Relaxed point defects in Ga9As8N (P1)

Each is one defect in a periodic cell, named by the atoms that it adds and removes. Nearby atoms may have rearranged, and its site needn't be the most stable one. Unless it was free, the lattice is the bulk crystal's, which may come from another functional.

One As vacancy (As47Ga54N6, charge -2, atomic moments summing to 0.6 μB), relaxed in r2SCAN:
107
Lattice="-5.2371 -8.9148 0.0012 -12.2388 8.9132 0.0002 0.8324 3.7727 -14.6659" pbc="T T T"
Ga -3.404 -1.239 -14.656
Ga -7.875 3.785 -14.642
Ga -1.495 2.189 -14.527
As -5.314 -2.782 -14.431
As -8.788 6.12 -14.426
Ga -12.659 8.855 -14.149
Ga -8.949 -0.13 -14.017
As -9.659 2.239 -13.898
Ga -4.578 5.659 -13.369
N -5.3 7.567 -13.364
Ga -13.423 5.552 -13.326
N -14.091 7.431 -13.341
As -15.093 3.776 -12.903
As -6.191 3.829 -12.852
Ga -14.16 1.537 -12.775
Ga -5.322 1.526 -12.825
As -10.745 8.851 -12.407
As -7.123 -0.086 -12.331
Ga -6.157 -2.319 -12.207
Ga -9.726 6.636 -12.248
Ga -1.942 2.902 -12.065
Ga -10.581 2.879 -11.726
As -11.544 5.122 -11.738
As -2.807 5.172 -11.717
Ga -2.528 -0.999 -11.504
Ga -11.256 -0.949 -11.502
As -3.535 1.239 -11.218
As -12.306 1.258 -11.209
As -7.866 6.512 -10.681
As -4.344 -2.429 -10.606
Ga -15.865 4.18 -10.631
Ga -7.084 4.227 -10.629
As -0.222 2.677 -10.187
Ga -7.927 0.417 -10.088
Ga -11.48 9.362 -10.142
As -8.835 2.676 -10.019
Ga -8.763 -3.328 -9.463
As -9.712 -1.107 -9.536
Ga -12.289 5.57 -9.487
As -13.219 7.797 -9.54
Ga -13.129 1.767 -8.959
Ga -4.354 1.768 -8.973
As -14.059 4.005 -8.953
As -5.29 4.012 -8.943
As -6.163 0.264 -8.395
Ga -8.729 6.981 -8.439
As -9.716 9.192 -8.433
Ga -5.187 -1.952 -8.347
Ga -6.149 -5.772 -7.865
As -10.498 5.412 -7.853
As -6.986 -3.503 -7.824
Ga -9.626 3.16 -7.769
Ga -10.51 -0.604 -7.243
Ga -1.788 -0.623 -7.245
As -11.425 1.621 -7.231
As -2.686 1.616 -7.218
Ga -14.846 4.491 -6.677
Ga -6.085 4.495 -6.669
As -7.025 6.734 -6.705
As -3.518 -2.176 -6.561
Ga -15.747 0.747 -6.17
As -4.418 -5.916 -6.126
Ga -6.963 0.729 -6.134
As -7.873 2.988 -6.077
Ga -7.813 -3.008 -5.594
Ga -11.34 5.903 -5.629
As -8.75 -0.772 -5.517
As -12.27 8.141 -5.532
Ga -12.225 2.065 -4.97
As -13.074 4.335 -4.984
Ga -3.473 2.07 -4.94
As -4.324 4.35 -4.948
Ga -13.075 -1.682 -4.458
As -14.055 0.527 -4.436
As -5.294 0.529 -4.37
Ga -4.295 -1.674 -4.24
Ga -5.237 -5.373 -3.852
As -9.706 5.768 -3.852
As -6.209 -3.147 -3.79
Ga -8.711 3.547 -3.838
As -10.436 1.931 -3.317
As -1.718 1.952 -3.264
Ga -0.687 -0.345 -3.159
Ga -9.355 -0.32 -3.122
As -11.262 -1.85 -2.798
Ga -13.757 4.819 -2.658
Ga -10.264 -4.106 -2.607
As -2.485 -1.842 -2.494
Ga -15.192 0.795 -2.235
As -15.669 3.239 -2.229
As -6.901 3.213 -2.22
Ga -6.312 0.767 -2.106
N -11.434 8.348 -1.81
N -7.899 -0.55 -1.741
Ga -10.909 6.292 -1.71
Ga -7.315 -2.623 -1.591
Ga -11.491 2.913 -1.317
N -12.286 4.742 -1.303
Ga -8.099 -6.03 -1.231
N -8.842 -4.115 -1.194
As -13.223 1.118 -0.771
Ga -12.35 -1.167 -0.725
As -4.325 0.968 -0.639
As -5.127 -2.707 -0.259
As -8.858 6.095 -0.256
Ga -0.192 -0.047 -0.073
Ga -7.689 3.885 -0.018

One Ga vacancy (As48Ga53N6, charge -3), relaxed in r2SCAN:
107
Lattice="-5.2371 -8.9148 0.0012 -12.2388 8.9132 0.0002 0.8324 3.7727 -14.6659" pbc="T T T"
Ga -16.63 3.766 -14.649
As -5.288 -2.806 -14.406
As -8.782 6.109 -14.413
Ga -8.927 -0.157 -14.022
Ga -12.433 8.765 -14.032
As -9.648 2.212 -13.895
As -0.922 2.22 -13.882
N -13.994 7.51 -13.412
N -5.267 7.513 -13.36
Ga -13.319 5.596 -13.298
Ga -4.578 5.591 -13.296
Ga -14.091 1.55 -12.75
As -14.976 3.826 -12.816
As -6.23 3.813 -12.836
Ga -5.325 1.536 -12.736
As -7.121 -0.103 -12.309
As -10.628 8.824 -12.314
Ga -6.122 -2.33 -12.172
Ga -9.646 6.599 -12.194
Ga -1.83 2.849 -11.686
Ga -10.565 2.883 -11.716
As -11.495 5.138 -11.69
As -2.754 5.13 -11.696
Ga -11.224 -0.967 -11.484
Ga -2.399 -0.988 -11.493
As -12.269 1.246 -11.169
As -3.529 1.213 -11.157
As -4.301 -2.39 -10.616
Ga -15.833 4.223 -10.552
Ga -7.052 4.209 -10.565
As -7.816 6.497 -10.622
Ga -11.541 9.264 -10.069
Ga -7.902 0.419 -10.044
As -8.833 2.677 -9.999
As -0.104 2.665 -9.978
As -9.689 -1.111 -9.525
Ga -12.344 5.683 -9.476
Ga -8.746 -3.34 -9.432
As -13.358 7.854 -9.437
Ga -13.169 1.768 -8.927
As -14.031 4.026 -8.899
As -5.253 3.978 -8.917
Ga -4.248 1.742 -8.835
As -6.123 0.248 -8.396
Ga -8.76 6.981 -8.394
As -9.743 9.184 -8.379
Ga -5.095 -1.972 -8.301
As -6.949 -3.505 -7.834
Ga -9.666 3.199 -7.757
As -10.555 5.444 -7.822
Ga -6.26 -5.839 -7.717
Ga -10.526 -0.605 -7.236
As -2.528 1.263 -7.231
As -11.439 1.624 -7.218
As -3.26 -1.974 -6.739
Ga -6.084 4.488 -6.666
As -7.034 6.724 -6.689
Ga -14.928 4.608 -6.646
Ga -6.96 0.732 -6.164
As -4.399 -5.921 -6.11
Ga -15.853 0.683 -6.102
As -7.891 2.993 -6.088
Ga -7.831 -3.017 -5.634
Ga -11.416 6.041 -5.597
As -12.476 8.193 -5.575
As -8.752 -0.766 -5.532
Ga -3.428 2.037 -5.122
Ga -12.262 2.098 -4.964
As -4.31 4.315 -4.971
As -13.088 4.369 -4.974
Ga -4.298 -1.731 -4.58
Ga -13.097 -1.68 -4.447
As -14.064 0.528 -4.438
As -5.267 0.51 -4.439
Ga -5.26 -5.379 -3.892
Ga -8.736 3.566 -3.858
As -9.736 5.771 -3.854
As -6.207 -3.137 -3.85
As -1.739 1.929 -3.329
As -10.458 1.956 -3.313
Ga -9.409 -0.317 -3.165
Ga -0.598 -0.342 -3.202
As -11.271 -1.875 -2.803
As -2.539 -1.846 -2.818
Ga -10.257 -4.139 -2.652
Ga -13.78 4.813 -2.648
Ga -6.417 0.774 -2.275
As -15.681 3.236 -2.259
Ga -15.171 0.789 -2.24
As -6.923 3.225 -2.238
N -7.942 -0.566 -1.782
Ga -7.386 -2.628 -1.71
Ga -10.885 6.3 -1.69
N -11.419 8.345 -1.74
Ga -7.993 -6.022 -1.32
Ga -11.507 2.911 -1.293
N -8.837 -4.161 -1.221
N -12.333 4.77 -1.228
As -13.212 1.11 -0.759
As -4.478 1.101 -0.762
Ga -12.332 -1.182 -0.729
Ga -3.592 -1.196 -0.74
As -5.347 -2.835 -0.243
As -8.833 6.081 -0.24
Ga -4.174 -5.063 -0.025
Ga -8.72 -0.003 -0.003
Ga -7.672 3.858 -0.007

One Ga vacancy (As48Ga53N6, charge -2, atomic moments summing to 0.6 μB), relaxed in r2SCAN:
107
Lattice="-5.2371 -8.9148 0.0012 -12.2388 8.9132 0.0002 0.8324 3.7727 -14.6659" pbc="T T T"
Ga -16.631 3.765 -14.647
As -5.286 -2.806 -14.406
As -8.784 6.108 -14.416
Ga -8.936 -0.154 -14.022
Ga -12.431 8.76 -14.032
As -9.655 2.213 -13.894
As -0.923 2.215 -13.886
N -13.992 7.507 -13.412
N -5.271 7.513 -13.359
Ga -13.318 5.592 -13.301
Ga -4.585 5.593 -13.295
Ga -14.087 1.545 -12.75
As -14.973 3.821 -12.816
As -6.234 3.813 -12.838
Ga -5.337 1.537 -12.745
As -7.126 -0.105 -12.317
As -10.619 8.813 -12.319
Ga -6.13 -2.331 -12.18
Ga -9.639 6.587 -12.196
Ga -1.836 2.847 -11.696
Ga -10.568 2.882 -11.717
As -11.497 5.139 -11.69
As -2.756 5.125 -11.701
Ga -11.226 -0.975 -11.483
Ga -2.395 -0.996 -11.497
As -12.267 1.243 -11.167
As -3.53 1.202 -11.176
As -4.309 -2.392 -10.624
Ga -15.831 4.224 -10.558
Ga -7.049 4.191 -10.566
As -7.809 6.484 -10.62
Ga -7.926 0.412 -10.065
Ga -11.531 9.246 -10.082
As -0.096 2.646 -10
As -8.84 2.675 -9.999
As -9.692 -1.131 -9.522
Ga -12.333 5.695 -9.479
Ga -8.741 -3.362 -9.439
As -13.369 7.867 -9.43
Ga -4.283 1.686 -8.875
Ga -13.16 1.765 -8.929
As -14.02 4.034 -8.913
As -5.242 3.952 -8.91
As -6.163 0.226 -8.403
Ga -8.746 6.983 -8.399
As -9.738 9.187 -8.384
Ga -5.127 -1.989 -8.326
As -6.958 -3.562 -7.821
Ga -9.665 3.201 -7.759
As -10.548 5.456 -7.826
Ga -6.18 -5.89 -7.729
Ga -10.522 -0.61 -7.239
As -2.58 1.275 -7.203
As -11.434 1.624 -7.221
As -3.312 -1.927 -6.738
Ga -6.086 4.478 -6.67
Ga -14.865 4.638 -6.67
As -7.027 6.72 -6.689
Ga -6.973 0.734 -6.163
As -4.36 -5.884 -6.099
Ga -15.813 0.695 -6.103
As -7.898 2.996 -6.086
Ga -7.829 -3.026 -5.627
Ga -11.403 6.071 -5.61
As -12.474 8.241 -5.58
As -8.752 -0.773 -5.532
Ga -3.445 2.014 -5.052
Ga -12.253 2.11 -4.973
As -4.31 4.305 -4.979
As -13.07 4.397 -4.974
Ga -4.308 -1.705 -4.545
Ga -13.086 -1.678 -4.449
As -14.047 0.539 -4.431
As -5.3 0.516 -4.416
Ga -5.25 -5.368 -3.881
Ga -8.744 3.577 -3.859
As -9.738 5.789 -3.857
As -6.206 -3.134 -3.846
As -1.726 1.937 -3.308
As -10.46 1.964 -3.315
Ga -9.411 -0.315 -3.164
Ga -0.589 -0.332 -3.196
As -11.266 -1.877 -2.807
As -2.531 -1.837 -2.815
Ga -10.258 -4.143 -2.65
Ga -13.78 4.818 -2.645
As -15.674 3.236 -2.256
Ga -15.166 0.787 -2.234
Ga -6.432 0.786 -2.247
As -6.933 3.234 -2.236
N -7.95 -0.562 -1.776
Ga -7.391 -2.619 -1.699
Ga -10.885 6.302 -1.687
N -11.417 8.348 -1.738
Ga -7.997 -6.013 -1.304
Ga -11.508 2.913 -1.292
N -8.84 -4.154 -1.221
N -12.333 4.772 -1.228
As -13.208 1.106 -0.759
As -4.478 1.108 -0.757
Ga -12.334 -1.187 -0.731
Ga -3.596 -1.191 -0.739
As -5.346 -2.834 -0.246
As -8.835 6.08 -0.241
Ga -4.173 -5.062 -0.023
Ga -8.732 -0.003 0.002
Ga -7.677 3.86 -0.003

One interstitial N atom (As48Ga54N7, charge +1), loosely relaxed in r2SCAN:
109
Lattice="-5.2371 -8.9148 0.0012 -12.2388 8.9132 0.0002 0.8324 3.7727 -14.6659" pbc="T T T"
Ga -3.263 -1.28 -14.654
As -5.177 -2.796 -14.367
As -8.783 6.125 -14.409
Ga -8.977 -0.004 -13.959
Ga -12.393 8.736 -14.015
As -0.882 2.186 -13.898
As -9.684 2.312 -13.879
Ga -4.487 5.684 -13.403
N -13.959 7.514 -13.353
N -5.241 7.564 -13.397
Ga -13.303 5.588 -13.298
As -6.146 3.865 -12.946
Ga -14.077 1.547 -12.762
Ga -5.316 1.564 -12.793
As -14.965 3.826 -12.845
As -7.109 -0.06 -12.323
As -10.602 8.811 -12.306
Ga -6.126 -2.282 -12.17
Ga -9.641 6.586 -12.189
As -2.726 5.146 -11.753
Ga -10.573 2.908 -11.698
Ga -1.801 2.876 -11.732
As -11.51 5.148 -11.671
Ga -11.214 -0.96 -11.51
Ga -2.458 -0.972 -11.493
As -3.505 1.24 -11.228
As -12.255 1.251 -11.194
Ga -7.021 4.227 -10.654
As -7.797 6.5 -10.656
As -4.289 -2.418 -10.635
Ga -15.814 4.196 -10.581
Ga -7.929 0.42 -10.08
Ga -11.431 9.322 -10.072
As -8.794 2.687 -10.047
As -0.097 2.664 -9.999
As -9.691 -1.125 -9.559
Ga -8.762 -3.349 -9.498
As -13.197 7.787 -9.519
Ga -12.308 5.55 -9.425
Ga -4.37 1.736 -8.999
As -5.265 3.984 -8.962
Ga -13.104 1.737 -8.945
As -14.061 3.964 -8.881
Ga -5.215 -1.969 -8.414
As -6.169 0.245 -8.42
Ga -8.717 6.942 -8.418
As -9.676 9.164 -8.39
As -6.992 -3.524 -7.857
Ga -9.601 3.143 -7.787
As -10.489 5.383 -7.845
Ga -6.154 -5.784 -7.749
Ga -10.531 -0.65 -7.274
As -2.698 1.566 -7.271
Ga -1.799 -0.66 -7.24
As -11.391 1.589 -7.247
As -3.545 -2.235 -6.682
Ga -6.09 4.465 -6.69
As -7.031 6.693 -6.699
Ga -14.906 4.425 -6.597
Ga -7.038 0.686 -6.196
Ga -15.757 0.705 -6.143
As -7.87 2.961 -6.092
As -4.498 -5.979 -5.967
Ga -7.869 -3.04 -5.648
Ga -11.343 5.852 -5.627
As -8.8 -0.809 -5.544
As -12.274 8.089 -5.527
Ga -3.597 1.999 -5.072
Ga -12.221 2.028 -4.998
As -13.075 4.284 -4.967
As -4.334 4.298 -4.965
Ga -4.383 -1.766 -4.456
Ga -13.089 -1.731 -4.457
As -5.365 0.445 -4.466
As -14.046 0.484 -4.436
Ga -8.708 3.524 -3.86
As -6.295 -3.18 -3.813
As -9.727 5.724 -3.839
Ga -5.422 -5.45 -3.686
As -1.957 1.656 -3.294
As -10.455 1.94 -3.322
Ga -0.667 -0.487 -3.154
Ga -9.461 -0.324 -3.182
As -2.546 -2.011 -2.838
As -11.279 -1.909 -2.81
Ga -10.221 -4.162 -2.617
Ga -13.774 4.681 -2.645
Ga -6.477 0.764 -2.29
Ga -15.178 0.725 -2.247
As -15.71 3.155 -2.227
As -6.895 3.215 -2.227
N -3.381 2.101 -2.067
N -7.988 -0.518 -1.798
N -11.438 8.273 -1.782
Ga -7.405 -2.472 -1.691
Ga -10.886 6.224 -1.683
Ga -11.497 2.87 -1.295
N -12.344 4.715 -1.225
N -8.837 -3.904 -1.148
Ga -7.772 -5.511 -0.971
As -4.421 0.946 -0.933
Ga -3.532 -1.32 -0.762
Ga -12.343 -1.18 -0.755
As -13.224 1.1 -0.77
As -5.33 -2.856 -0.269
As -8.833 6.079 -0.249
Ga -8.736 0.046 -0.011
Ga -7.675 3.871 -0.019
Ga -12.203 8.848 -0.021

One interstitial N atom (As48Ga54N7, charge +3), loosely relaxed in r2SCAN:
109
Lattice="-5.2371 -8.9148 0.0012 -12.2388 8.9132 0.0002 0.8324 3.7727 -14.6659" pbc="T T T"
Ga -7.909 3.781 -14.652
Ga -6.839 7.632 -14.656
As -5.248 -2.775 -14.404
As -8.781 6.115 -14.406
Ga -12.387 8.806 -14.161
Ga -8.957 -0.13 -14.01
As -9.666 2.238 -13.872
As -0.869 2.242 -13.879
N -13.889 7.559 -13.593
Ga -13.272 5.614 -13.393
Ga -4.591 5.615 -13.298
N -5.265 7.531 -13.348
As -14.898 3.782 -12.914
Ga -14.043 1.507 -12.778
Ga -5.354 1.56 -12.787
As -6.23 3.835 -12.834
As -10.626 8.766 -12.388
As -7.139 -0.043 -12.305
Ga -6.193 -2.261 -12.215
Ga -9.627 6.536 -12.184
Ga -2.39 -0.852 -11.866
Ga -1.836 2.893 -11.758
Ga -10.569 2.898 -11.699
As -11.548 5.174 -11.682
As -2.747 5.15 -11.7
Ga -11.204 -0.975 -11.486
As -12.26 1.24 -11.178
As -3.527 1.259 -11.217
As -4.026 -2.475 -11.072
Ga -15.741 4.06 -10.673
Ga -7.031 4.2 -10.573
As -7.793 6.493 -10.642
Ga -11.242 9.552 -10.218
Ga -7.931 0.424 -10.055
As -8.829 2.694 -10
As -0.17 2.712 -9.993
As -9.691 -1.11 -9.519
Ga -12.409 5.528 -9.458
Ga -8.702 -3.322 -9.446
N -3.585 -1.843 -9.402
As -1.768 -1.384 -9.359
Ga -13.112 1.697 -8.951
Ga -4.351 1.735 -8.945
As -14.096 3.934 -8.886
As -5.226 4.016 -8.919
As -6.172 0.274 -8.375
Ga -8.716 6.913 -8.436
As -9.735 9.127 -8.387
Ga -5.026 -1.83 -8.094
As -6.874 -3.442 -7.857
As -10.573 5.453 -7.867
Ga -9.671 3.171 -7.78
Ga -6.134 -5.737 -7.706
Ga -10.52 -0.629 -7.246
As -11.44 1.613 -7.207
As -2.701 1.658 -7.175
Ga -1.813 -0.576 -6.983
Ga -6.081 4.487 -6.673
As -7.042 6.728 -6.696
Ga -14.839 4.49 -6.6
As -3.495 -2.18 -6.336
Ga -15.727 0.76 -6.129
Ga -7.011 0.773 -6.15
As -7.915 3.039 -6.086
As -4.397 -5.904 -6.049
Ga -7.808 -2.981 -5.649
Ga -11.326 5.909 -5.615
As -8.767 -0.75 -5.529
As -12.214 8.166 -5.443
As -13.042 4.343 -4.962
As -4.327 4.394 -4.957
Ga -12.214 2.065 -4.947
Ga -3.531 2.107 -4.93
Ga -13.066 -1.688 -4.452
As -14.03 0.53 -4.43
As -5.344 0.553 -4.39
Ga -4.381 -1.661 -4.196
Ga -5.262 -5.331 -3.843
As -6.275 -3.124 -3.786
Ga -8.709 3.581 -3.845
As -9.705 5.792 -3.845
As -10.425 1.969 -3.317
As -1.74 1.987 -3.284
Ga -9.41 -0.31 -3.148
Ga -0.68 -0.277 -3.109
As -11.277 -1.853 -2.788
As -2.51 -1.834 -2.682
Ga -13.756 4.816 -2.662
Ga -10.27 -4.101 -2.618
Ga -15.168 0.789 -2.258
As -15.645 3.24 -2.309
Ga -6.455 0.803 -2.21
As -6.92 3.252 -2.217
N -7.955 -0.55 -1.759
N -11.429 8.372 -1.776
Ga -7.43 -2.601 -1.655
Ga -10.878 6.323 -1.716
Ga -8.014 -5.983 -1.264
Ga -11.469 2.924 -1.319
N -12.292 4.792 -1.28
N -8.848 -4.126 -1.188
As -13.182 1.115 -0.821
Ga -12.339 -1.179 -0.716
As -4.476 1.139 -0.744
Ga -3.594 -1.142 -0.645
As -5.339 -2.808 -0.262
As -8.836 6.064 -0.275
Ga -4.169 -5.022 -0.129
Ga -17.448 0.02 -0.006

One interstitial N atom (As48Ga54N7, charge -1), loosely relaxed in r2SCAN:
109
Lattice="-5.2371 -8.9148 0.0012 -12.2388 8.9132 0.0002 0.8324 3.7727 -14.6659" pbc="T T T"
Ga -11.4 12.666 -14.657
Ga -3.305 -1.332 -14.631
As -5.272 -2.844 -14.41
Ga -7.986 3.612 -14.428
As -8.779 6.025 -14.427
Ga -8.98 -0.237 -13.979
Ga -12.432 8.748 -14.012
As -0.925 2.197 -13.91
As -9.762 2.102 -13.772
N -5.308 7.454 -13.36
Ga -4.625 5.541 -13.297
Ga -13.297 5.564 -13.288
N -13.971 7.475 -13.339
Ga -14.08 1.527 -12.766
As -14.955 3.798 -12.85
Ga -5.334 1.515 -12.746
As -6.232 3.78 -12.723
As -7.124 -0.127 -12.318
As -10.61 8.779 -12.319
Ga -6.138 -2.349 -12.203
Ga -9.627 6.546 -12.214
Ga -1.812 2.864 -11.734
As -11.489 5.1 -11.688
As -2.762 5.112 -11.715
Ga -10.618 2.82 -11.637
Ga -11.25 -1.007 -11.505
Ga -2.468 -0.987 -11.487
As -3.5 1.228 -11.19
As -12.316 1.198 -11.142
As -4.305 -2.424 -10.644
Ga -15.796 4.206 -10.608
As -7.828 6.478 -10.613
Ga -7.057 4.2 -10.501
Ga -7.928 0.417 -10.091
Ga -11.427 9.325 -10.081
As -8.842 2.663 -9.973
As -0.075 2.674 -10.029
As -9.701 -1.127 -9.595
Ga -8.749 -3.342 -9.462
Ga -12.268 5.573 -9.455
As -13.195 7.795 -9.52
Ga -4.326 1.776 -8.96
Ga -13.149 1.762 -8.921
As -14.033 4.014 -8.921
As -5.255 4.011 -8.876
Ga -5.203 -1.923 -8.42
As -6.144 0.296 -8.444
Ga -8.725 6.977 -8.389
As -9.705 9.185 -8.362
Ga -6.082 -5.722 -7.784
As -6.967 -3.479 -7.827
As -10.494 5.417 -7.825
Ga -9.639 3.161 -7.736
Ga -10.536 -0.606 -7.353
As -2.619 1.65 -7.257
Ga -1.781 -0.598 -7.236
As -11.441 1.624 -7.223
As -3.551 -2.142 -6.666
Ga -14.856 4.546 -6.667
As -7.016 6.753 -6.682
Ga -6.066 4.526 -6.628
Ga -6.965 0.779 -6.214
As -4.383 -5.881 -6.053
Ga -15.755 0.765 -6.124
As -7.873 3.03 -6.073
As -8.771 -0.723 -5.713
Ga -7.822 -2.947 -5.6
Ga -11.335 5.952 -5.616
As -12.281 8.17 -5.509
Ga -3.422 2.134 -5.031
Ga -12.28 2.15 -4.997
As -13.092 4.413 -4.976
As -4.298 4.393 -4.936
As -5.223 0.616 -4.539
Ga -13.022 -1.634 -4.417
Ga -4.391 -1.648 -4.412
As -14.044 0.56 -4.419
Ga -8.744 3.635 -3.862
Ga -5.261 -5.283 -3.824
As -9.708 5.848 -3.843
As -6.279 -3.078 -3.738
Ga -9.394 -0.119 -3.428
As -10.509 2.076 -3.366
As -1.713 1.968 -3.303
Ga -0.684 -0.303 -3.141
As -2.551 -1.858 -2.792
As -11.16 -1.75 -2.814
Ga -10.245 -4.041 -2.608
Ga -13.778 4.797 -2.626
N -7.759 -0.291 -2.448
Ga -6.336 1.004 -2.419
As -6.908 3.375 -2.27
Ga -15.174 0.79 -2.229
As -15.668 3.233 -2.227
N -11.447 8.35 -1.771
Ga -10.894 6.297 -1.679
Ga -7.46 -2.847 -1.471
Ga -8.048 -6.129 -1.253
N -8.145 -1.061 -1.303
Ga -11.507 2.897 -1.288
N -12.337 4.759 -1.215
N -8.889 -4.303 -1.14
As -13.207 1.094 -0.756
As -4.523 1.054 -0.763
Ga -12.303 -1.192 -0.733
Ga -3.647 -1.238 -0.72
As -8.834 6.064 -0.257
As -5.299 -2.951 -0.196
Ga -7.696 3.811 -0.019

One interstitial N atom (As48Ga54N7, charge -3), loosely relaxed in r2SCAN:
109
Lattice="-5.2371 -8.9148 0.0012 -12.2388 8.9132 0.0002 0.8324 3.7727 -14.6659" pbc="T T T"
Ga -3.297 -1.386 -14.579
Ga -11.44 12.618 -14.647
As -5.236 -2.864 -14.407
As -8.796 6.101 -14.406
Ga -8.98 -0.212 -14.048
As -1.022 2.204 -13.994
Ga -12.445 8.795 -14.013
As -9.657 2.184 -13.892
Ga -13.285 5.565 -13.283
Ga -4.577 5.634 -13.276
N -13.938 7.469 -13.326
N -5.336 7.518 -13.312
As -14.958 3.803 -12.859
As -6.207 3.79 -12.89
Ga -14.08 1.536 -12.757
Ga -5.365 1.482 -12.728
As -7.168 -0.139 -12.33
As -10.619 8.811 -12.317
Ga -6.139 -2.351 -12.215
Ga -9.64 6.593 -12.199
Ga -1.798 2.842 -11.783
Ga -10.542 2.85 -11.732
As -11.467 5.108 -11.693
As -2.751 5.102 -11.689
Ga -11.249 -0.976 -11.471
Ga -2.473 -0.981 -11.489
As -12.263 1.241 -11.177
As -3.513 1.238 -11.176
As -4.307 -2.423 -10.648
Ga -15.79 4.207 -10.611
Ga -7.048 4.176 -10.633
As -7.813 6.463 -10.635
Ga -7.929 0.381 -10.097
Ga -11.43 9.328 -10.082
As -8.819 2.651 -10.018
As -0.078 2.675 -10.044
Ga -8.74 -3.36 -9.459
As -9.702 -1.138 -9.517
Ga -12.277 5.576 -9.472
As -13.198 7.8 -9.527
Ga -13.107 1.771 -8.947
Ga -4.336 1.756 -8.938
As -14.027 4.009 -8.915
As -5.279 3.993 -8.931
As -6.152 0.238 -8.458
Ga -5.12 -1.963 -8.375
Ga -8.698 6.946 -8.409
As -9.657 9.161 -8.411
As -6.956 -3.495 -7.852
Ga -6.093 -5.756 -7.794
Ga -9.655 3.174 -7.789
As -10.508 5.427 -7.835
As -2.612 1.61 -7.252
Ga -1.83 -0.674 -7.234
Ga -10.497 -0.623 -7.23
As -11.417 1.602 -7.227
Ga -6.1 4.478 -6.664
Ga -14.873 4.593 -6.669
As -7.018 6.725 -6.674
As -3.598 -2.119 -6.517
Ga -7.007 0.79 -6.258
Ga -15.733 0.722 -6.174
As -4.353 -5.925 -6.101
As -7.936 3.025 -6.108
Ga -7.888 -3 -5.674
Ga -11.365 5.912 -5.609
As -8.739 -0.732 -5.518
As -12.274 8.153 -5.537
Ga -12.259 2.072 -4.986
Ga -3.427 2.132 -5.034
As -13.094 4.332 -4.981
As -4.355 4.37 -4.952
As -5.302 0.719 -4.616
Ga -13.092 -1.707 -4.43
As -14.062 0.508 -4.426
As -6.268 -3.284 -3.958
Ga -4.61 -1.507 -3.968
Ga -5.243 -5.447 -3.864
Ga -8.738 3.536 -3.835
As -9.739 5.753 -3.832
As -1.756 1.931 -3.251
As -10.498 1.959 -3.323
Ga -9.448 -0.298 -3.134
Ga -0.676 -0.332 -3.146
As -11.281 -1.898 -2.809
As -2.467 -1.905 -2.773
Ga -10.295 -4.177 -2.565
Ga -13.761 4.781 -2.634
Ga -6.232 0.716 -2.264
N -5.384 -0.989 -2.193
Ga -15.183 0.784 -2.222
As -15.673 3.227 -2.211
As -6.943 3.172 -2.24
Ga -6.872 -2.148 -1.85
N -8.039 -0.437 -1.793
N -11.433 8.337 -1.767
Ga -10.908 6.29 -1.679
Ga -11.507 2.9 -1.278
Ga -8.001 -5.949 -1.187
N -12.327 4.75 -1.209
N -8.996 -4.275 -1.136
Ga -3.908 -1.16 -0.899
As -13.209 1.09 -0.759
Ga -12.332 -1.203 -0.732
As -4.357 1.267 -0.642
As -8.848 6.069 -0.249
As -5.276 -3.034 -0.102
Ga -8.759 -0.008 -0.029
Ga -7.682 3.839 -0.02
